Relaxed crystal structures

InSb2Se (P-1), relaxed in r2SCAN+rVV10:
{"group": "P-1", "cell": {"a": 4.124, "b": 7.219, "c": 9.119, "alpha": 83.02, "beta": 77.21, "gamma": 86.69}, "sites": [["In", "2i", 0.1753, 0.1257, 0.1227], ["Sb", "2i", 0.0275, 0.3424, 0.3708], ["Sb", "2i", 0.4506, 0.1723, 0.5614], ["Se", "2i", 0.2469, 0.7694, 0.0588]]}

In2(O2)F4 (C2/m), relaxed in r2SCAN+rVV10:
{"group": "C2/m", "cell": {"a": 15.412, "b": 3.309, "c": 4.148, "beta": 93.91}, "sites": [["In", "4i", 0.1202, 0.5, 0.1576], ["O", "4i", 0.0288, 0, 0.1487], ["F", "4i", 0.2045, 0, 0.2014], ["F", "4i", 0.1168, 0.5, 0.6576]]}

InClF2 (Cmcm), relaxed in r2SCAN+rVV10:
{"group": "Cmcm", "cell": {"a": 4.068, "b": 19.782, "c": 4.128}, "sites": [["In", "4c", 0, 0.0748, 0.25], ["Cl", "4c", 0, 0.1904, 0.25], ["F", "4c", 0.5, 0.0527, 0.25], ["F", "4c", 0, -0.0396, 0.25]]}

InHF2 (Pnma), relaxed in r2SCAN+rVV10:
{"group": "Pnma", "cell": {"a": 5.805, "b": 7.173, "c": 5.522}, "sites": [["In", "4a", 0, 0, 0], ["H", "4c", 0.0195, 0.25, 0.0827], ["F", "8d", 0.3141, -0.0467, 0.1791]]}

InBrF2 (Imma), relaxed in r2SCAN+rVV10:
{"group": "Imma", "cell": {"a": 6.492, "b": 8.926, "c": 4.938}, "sites": [["In", "4a", 0, 0, 0], ["Br", "4e", 0, 0.25, 0.276], ["F", "8g", 0.25, 0.57, 0.25]]}

InBrF2 (P3221), relaxed in r2SCAN+rVV10:
{"group": "P3_221", "cell": {"a": 5.656, "c": 15.864}, "sites": [["In", "6c", 0.6223, 0.0195, 0.9162], ["Br", "3a", 0.9715, 0, "2/3"], ["Br", "3b", 0.4526, 0, "1/6"], ["F", "6c", 0.7101, 0.3438, 0.0053], ["F", "6c", 0.3819, 0.114, 0.8376]]}

InClF2 (P3221), relaxed in r2SCAN+rVV10:
{"group": "P3_221", "cell": {"a": 5.507, "c": 15.52}, "sites": [["In", "6c", 0.6336, 0.0144, 0.9164], ["Cl", "3a", 0.976, 0, "2/3"], ["Cl", "3b", 0.4253, 0, "1/6"], ["F", "6c", 0.7022, 0.3411, 0.0041], ["F", "6c", 0.3729, 0.0897, 0.8365]]}

InBrF2 (I41/amd), relaxed in r2SCAN+rVV10:
{"group": "I4_1/amd", "origin": 2, "cell": {"a": 8.79, "c": 10.285}, "sites": [["In", "8c", 0, 0, 0], ["Br", "8e", 0, 0.25, 0.1436], ["F", "16g", 0.166, 0.416, 0.875]]}

InBrF2 (Cc), relaxed in r2SCAN+rVV10:
{"group": "Cc", "cell": {"a": 9.488, "b": 6.037, "c": 6.213, "beta": 123.81}, "sites": [["In", "4a", 0, 0.7181, 0], ["Br", "4a", 0.8994, 0.8761, 0.2862], ["F", "4a", 0.05, 0.4447, 0.2533], ["F", "4a", 0.2431, 0.8573, 0.2179]]}

InBrF2 (P42/mnm), relaxed in r2SCAN:
{"group": "P4_2/mnm", "cell": {"a": 5.194, "c": 11.134}, "sites": [["In", "4e", 0, 0, 0.3257], ["Br", "4f", 0.2553, 0.2553, 0], ["F", "8j", 0.2851, 0.2851, 0.2987]]}

InBrF2 (C2221), relaxed in r2SCAN:
{"group": "C222_1", "cell": {"a": 10.87, "b": 5.297, "c": 5.131}, "sites": [["In", "4a", 0.1742, 0, 0], ["Br", "4b", 0, 0.2544, 0.25], ["F", "8c", 0.2988, 0.2014, 0.2362]]}

InClF2 (C2221), relaxed in r2SCAN:
{"group": "C222_1", "cell": {"a": 10.4, "b": 5.214, "c": 5.073}, "sites": [["In", "4a", 0.1713, 0, 0], ["Cl", "4b", 0, 0.2363, 0.25], ["F", "8c", 0.3044, 0.1948, 0.2384]]}

InClF2 (C2221), relaxed in r2SCAN+rVV10:
{"group": "C222_1", "cell": {"a": 10.351, "b": 5.178, "c": 5.034}, "sites": [["In", "4a", 0.1705, 0, 0], ["Cl", "4b", 0, 0.2411, 0.25], ["F", "8c", 0.3059, 0.1916, 0.2387]]}
